Relaxed structures from a DFT study of CCHCC adsorbed on Rh(211)

They can include metastable forms and reference structures, such as a clean host or a free molecule. Learned potentials proposed many of the starting structures, and made any amorphous part.

A slab (C4HRh72), relaxed in rev-vdW-DF2 with the first 36 atoms held:
77
Lattice="10.4379 0 0 -2.0876 10.227 0 0 0 25" pbc="T T F"
Rh 9.394 0.852 6
Rh 7.307 2.557 6
Rh 5.219 4.261 6
Rh 3.131 5.966 6
Rh 1.044 7.67 6
Rh -1.044 9.375 6
Rh 3.479 0 6.778
Rh 1.392 1.704 6.778
Rh -0.696 3.409 6.778
Rh 7.654 5.114 6.778
Rh 5.567 6.818 6.778
Rh 3.479 8.523 6.778
Rh 5.915 0.852 7.556
Rh 3.827 2.557 7.556
Rh 1.74 4.261 7.556
Rh -0.348 5.966 7.556
Rh 8.002 7.67 7.556
Rh 5.915 9.375 7.556
Rh 0 0 8.334
Rh 8.35 1.704 8.334
Rh 6.263 3.409 8.334
Rh 4.175 5.114 8.334
Rh 2.088 6.818 8.334
Rh 0 8.523 8.334
Rh 2.436 0.852 9.112
Rh 0.348 2.557 9.112
Rh 8.698 4.261 9.112
Rh 6.611 5.966 9.112
Rh 4.523 7.67 9.112
Rh 2.436 9.375 9.112
Rh 6.959 0 9.89
Rh 4.871 1.704 9.89
Rh 2.783 3.409 9.89
Rh 0.696 5.114 9.89
Rh -1.392 6.818 9.89
Rh 6.959 8.523 9.89
Rh 7.296 2.54 10.648
Rh 3.127 5.957 10.649
Rh 9.392 0.844 10.652
Rh 5.209 4.251 10.664
Rh 1.037 7.654 10.653
Rh -1.058 9.366 10.658
Rh 1.386 1.699 11.384
Rh 9.721 3.385 11.4
Rh 7.64 5.079 11.38
Rh 5.563 6.796 11.405
Rh 3.461 8.488 11.425
Rh 1.37 10.205 11.392
Rh 5.911 0.854 12.174
Rh 3.819 2.559 12.184
Rh 1.723 4.252 12.156
Rh -0.359 5.962 12.177
Rh 8.007 7.672 12.177
Rh 5.916 9.378 12.185
Rh 10.435 0.008 13.034
Rh 8.348 1.71 13.038
Rh 6.244 3.412 13.015
Rh -0.005 8.521 13.029
Rh 4.207 5.112 13.101
Rh 2.067 6.826 13.061
Rh 2.404 0.822 13.68
Rh 0.318 2.525 13.698
Rh 8.663 4.238 13.69
Rh 2.403 9.413 13.704
Rh 6.684 5.936 13.78
Rh 4.477 7.75 13.816
Rh 6.915 0.063 14.425
Rh 4.809 1.676 14.418
Rh -1.346 6.771 14.433
Rh 2.73 3.358 14.463
Rh 0.625 5.06 14.463
Rh 6.995 8.49 14.481
C 2.535 5.403 14.746
C 3.773 5.971 14.931
C 5.885 7.022 15.209
C 4.609 6.741 15.786
H 4.25 7.155 16.735

A slab (C4HRh72), relaxed in rev-vdW-DF2 with the first 36 atoms held:
77
Lattice="10.4379 0 0 -2.0876 10.227 0 0 0 25" pbc="T T F"
Rh 9.394 0.852 6
Rh 7.307 2.557 6
Rh 5.219 4.261 6
Rh 3.131 5.966 6
Rh 1.044 7.67 6
Rh -1.044 9.375 6
Rh 3.479 0 6.778
Rh 1.392 1.704 6.778
Rh -0.696 3.409 6.778
Rh 7.654 5.114 6.778
Rh 5.567 6.818 6.778
Rh 3.479 8.523 6.778
Rh 5.915 0.852 7.556
Rh 3.827 2.557 7.556
Rh 1.74 4.261 7.556
Rh -0.348 5.966 7.556
Rh 8.002 7.67 7.556
Rh 5.915 9.375 7.556
Rh 0 0 8.334
Rh 8.35 1.704 8.334
Rh 6.263 3.409 8.334
Rh 4.175 5.114 8.334
Rh 2.088 6.818 8.334
Rh 0 8.523 8.334
Rh 2.436 0.852 9.112
Rh 0.348 2.557 9.112
Rh 8.698 4.261 9.112
Rh 6.611 5.966 9.112
Rh 4.523 7.67 9.112
Rh 2.436 9.375 9.112
Rh 6.959 0 9.89
Rh 4.871 1.704 9.89
Rh 2.783 3.409 9.89
Rh 0.696 5.114 9.89
Rh -1.392 6.818 9.89
Rh 6.959 8.523 9.89
Rh 9.395 0.837 10.626
Rh 7.291 2.555 10.615
Rh 5.203 4.247 10.647
Rh 3.126 5.958 10.645
Rh 1.039 7.666 10.646
Rh -1.054 9.355 10.653
Rh 1.369 1.68 11.424
Rh 9.732 3.4 11.405
Rh 7.637 5.086 11.424
Rh 5.548 6.79 11.406
Rh 3.458 8.495 11.41
Rh 1.368 10.203 11.406
Rh 5.887 0.834 12.149
Rh 5.909 9.349 12.148
Rh 3.824 2.554 12.188
Rh 1.73 4.249 12.183
Rh -0.35 5.959 12.184
Rh 8.004 7.665 12.192
Rh 8.338 1.708 12.923
Rh 4.174 5.108 13.037
Rh 2.084 6.815 13.04
Rh -0.008 8.521 13.043
Rh -0.002 0.009 13.077
Rh 6.255 3.42 13.058
Rh 2.459 0.843 13.713
Rh 6.592 5.981 13.714
Rh 4.513 7.644 13.701
Rh 2.411 9.354 13.701
Rh 0.36 2.532 13.83
Rh 8.684 4.277 13.849
Rh 6.994 0.005 14.439
Rh 2.767 3.365 14.422
Rh 0.696 5.099 14.427
Rh 9.006 6.786 14.428
Rh 4.899 1.678 14.467
Rh 6.945 8.535 14.47
C 9.082 0.377 14.63
C 6.92 2.153 14.605
C 8.242 2.601 14.902
C 9.366 1.679 15.278
H 9.91 1.771 16.229

A slab (C4HRh72), relaxed in rev-vdW-DF2 with the first 36 atoms held:
77
Lattice="10.4379 0 0 -2.0876 10.227 0 0 0 25" pbc="T T F"
Rh 9.394 0.852 6
Rh 7.307 2.557 6
Rh 5.219 4.261 6
Rh 3.131 5.966 6
Rh 1.044 7.67 6
Rh -1.044 9.375 6
Rh 3.479 0 6.778
Rh 1.392 1.704 6.778
Rh -0.696 3.409 6.778
Rh 7.654 5.114 6.778
Rh 5.567 6.818 6.778
Rh 3.479 8.523 6.778
Rh 5.915 0.852 7.556
Rh 3.827 2.557 7.556
Rh 1.74 4.261 7.556
Rh -0.348 5.966 7.556
Rh 8.002 7.67 7.556
Rh 5.915 9.375 7.556
Rh 0 0 8.334
Rh 8.35 1.704 8.334
Rh 6.263 3.409 8.334
Rh 4.175 5.114 8.334
Rh 2.088 6.818 8.334
Rh 0 8.523 8.334
Rh 2.436 0.852 9.112
Rh 0.348 2.557 9.112
Rh 8.698 4.261 9.112
Rh 6.611 5.966 9.112
Rh 4.523 7.67 9.112
Rh 2.436 9.375 9.112
Rh 6.959 0 9.89
Rh 4.871 1.704 9.89
Rh 2.783 3.409 9.89
Rh 0.696 5.114 9.89
Rh -1.392 6.818 9.89
Rh 6.959 8.523 9.89
Rh 9.371 0.86 10.626
Rh 7.298 2.556 10.648
Rh 5.222 4.266 10.646
Rh 3.131 5.96 10.648
Rh 1.037 7.651 10.648
Rh -1.051 9.367 10.618
Rh 1.391 1.698 11.4
Rh 9.735 3.376 11.438
Rh 7.644 5.091 11.41
Rh 5.549 6.802 11.411
Rh 3.449 8.503 11.44
Rh 1.379 10.216 11.4
Rh 5.892 0.847 12.182
Rh 3.833 2.559 12.168
Rh 1.744 4.24 12.187
Rh -0.35 5.938 12.193
Rh 7.991 7.656 12.174
Rh 5.896 9.375 12.183
Rh -0.013 8.486 12.946
Rh 8.297 10.22 12.898
Rh 8.296 1.702 13.019
Rh 6.262 3.419 13.047
Rh 4.192 5.114 13.045
Rh 2.101 6.766 13.02
Rh 8.691 4.247 13.72
Rh 6.633 5.974 13.722
Rh 4.532 7.657 13.72
Rh 2.454 0.862 13.836
Rh 0.299 2.497 13.878
Rh 2.425 9.313 13.868
Rh 4.885 1.715 14.431
Rh 2.795 3.414 14.431
Rh 0.671 5.038 14.432
Rh 4.834 10.184 14.427
Rh -1.339 6.843 14.509
Rh 7.013 8.555 14.458
C 0.627 0.661 14.655
C 0.622 9.255 14.718
C -0.617 8.675 15.116
C -1.736 9.648 15.405
H 8.283 9.677 16.424

A slab (C4HRh72), relaxed in rev-vdW-DF2 with the first 36 atoms held:
77
Lattice="10.4379 0 0 -2.0876 10.227 0 0 0 25" pbc="T T F"
Rh 9.394 0.852 6
Rh 7.307 2.557 6
Rh 5.219 4.261 6
Rh 3.131 5.966 6
Rh 1.044 7.67 6
Rh -1.044 9.375 6
Rh 3.479 0 6.778
Rh 1.392 1.704 6.778
Rh -0.696 3.409 6.778
Rh 7.654 5.114 6.778
Rh 5.567 6.818 6.778
Rh 3.479 8.523 6.778
Rh 5.915 0.852 7.556
Rh 3.827 2.557 7.556
Rh 1.74 4.261 7.556
Rh -0.348 5.966 7.556
Rh 8.002 7.67 7.556
Rh 5.915 9.375 7.556
Rh 0 0 8.334
Rh 8.35 1.704 8.334
Rh 6.263 3.409 8.334
Rh 4.175 5.114 8.334
Rh 2.088 6.818 8.334
Rh 0 8.523 8.334
Rh 2.436 0.852 9.112
Rh 0.348 2.557 9.112
Rh 8.698 4.261 9.112
Rh 6.611 5.966 9.112
Rh 4.523 7.67 9.112
Rh 2.436 9.375 9.112
Rh 6.959 0 9.89
Rh 4.871 1.704 9.89
Rh 2.783 3.409 9.89
Rh 0.696 5.114 9.89
Rh -1.392 6.818 9.89
Rh 6.959 8.523 9.89
Rh 1.033 7.657 10.649
Rh 9.377 0.838 10.663
Rh 7.305 2.555 10.65
Rh 5.209 4.242 10.663
Rh 3.122 5.944 10.651
Rh -1.063 9.361 10.651
Rh 1.374 1.685 11.392
Rh 9.727 3.388 11.406
Rh 7.637 5.095 11.406
Rh 5.552 6.797 11.392
Rh 3.469 8.485 11.383
Rh 1.357 10.209 11.384
Rh 5.945 0.889 12.174
Rh 3.845 2.541 12.211
Rh 1.738 4.261 12.192
Rh -0.358 5.954 12.162
Rh 8.002 7.669 12.192
Rh 5.896 9.389 12.211
Rh 4.166 5.104 13.03
Rh 8.342 10.216 13.03
Rh 8.345 1.714 13.051
Rh 6.273 3.405 13.052
Rh 2.077 6.827 13.079
Rh 0.012 8.514 13.079
Rh 2.439 9.379 13.578
Rh 2.372 0.871 13.684
Rh 0.329 2.543 13.696
Rh 8.7 4.264 13.716
Rh 6.601 5.944 13.696
Rh 4.554 7.612 13.683
Rh 2.733 3.37 14.423
Rh 6.931 8.466 14.423
Rh 4.785 1.648 14.53
Rh 0.69 5.137 14.467
Rh -1.367 6.816 14.467
Rh 4.834 10.131 14.53
C 0.694 7.242 14.732
C 3.005 10.07 15.453
C 2.142 9.015 15.579
C 1.293 7.975 15.853
H 1.052 7.682 16.883

A slab (C4HRh72), relaxed in rev-vdW-DF2 with the first 36 atoms held:
77
Lattice="10.4379 0 0 -2.0876 10.227 0 0 0 25" pbc="T T F"
Rh 9.394 0.852 6
Rh 7.307 2.557 6
Rh 5.219 4.261 6
Rh 3.131 5.966 6
Rh 1.044 7.67 6
Rh -1.044 9.375 6
Rh 3.479 0 6.778
Rh 1.392 1.704 6.778
Rh -0.696 3.409 6.778
Rh 7.654 5.114 6.778
Rh 5.567 6.818 6.778
Rh 3.479 8.523 6.778
Rh 5.915 0.852 7.556
Rh 3.827 2.557 7.556
Rh 1.74 4.261 7.556
Rh -0.348 5.966 7.556
Rh 8.002 7.67 7.556
Rh 5.915 9.375 7.556
Rh 0 0 8.334
Rh 8.35 1.704 8.334
Rh 6.263 3.409 8.334
Rh 4.175 5.114 8.334
Rh 2.088 6.818 8.334
Rh 0 8.523 8.334
Rh 2.436 0.852 9.112
Rh 0.348 2.557 9.112
Rh 8.698 4.261 9.112
Rh 6.611 5.966 9.112
Rh 4.523 7.67 9.112
Rh 2.436 9.375 9.112
Rh 6.959 0 9.89
Rh 4.871 1.704 9.89
Rh 2.783 3.409 9.89
Rh 0.696 5.114 9.89
Rh -1.392 6.818 9.89
Rh 6.959 8.523 9.89
Rh 7.303 2.543 10.643
Rh 5.207 4.254 10.645
Rh 9.378 0.839 10.656
Rh 3.115 5.956 10.651
Rh 1.036 7.668 10.655
Rh -1.053 9.362 10.665
Rh 1.371 1.681 11.397
Rh 9.712 3.374 11.422
Rh 7.636 5.1 11.397
Rh 5.546 6.796 11.399
Rh 3.463 8.498 11.404
Rh 1.384 10.218 11.388
Rh 5.912 0.839 12.159
Rh 3.829 2.551 12.179
Rh 1.733 4.261 12.179
Rh -0.341 5.986 12.18
Rh 7.999 7.671 12.189
Rh 5.913 9.368 12.185
Rh 10.425 0.008 13.037
Rh 6.244 3.402 12.967
Rh 4.176 5.094 13.019
Rh 2.086 6.829 13.042
Rh 0.004 8.529 13.052
Rh 8.319 1.725 13.165
Rh 2.425 0.832 13.689
Rh 0.368 2.542 13.707
Rh 8.739 4.247 13.717
Rh 4.51 7.615 13.692
Rh 2.418 9.358 13.699
Rh 6.562 5.972 13.78
Rh 2.771 3.354 14.411
Rh 0.733 5.081 14.425
Rh 6.897 8.533 14.43
Rh 4.896 1.708 14.462
Rh 9.013 6.82 14.485
Rh 4.836 10.163 14.466
C 6.977 1.915 14.762
C 7.844 5.406 15.298
C 7.65 4.094 15.496
C 7.083 2.876 15.823
H 6.69 2.668 16.826
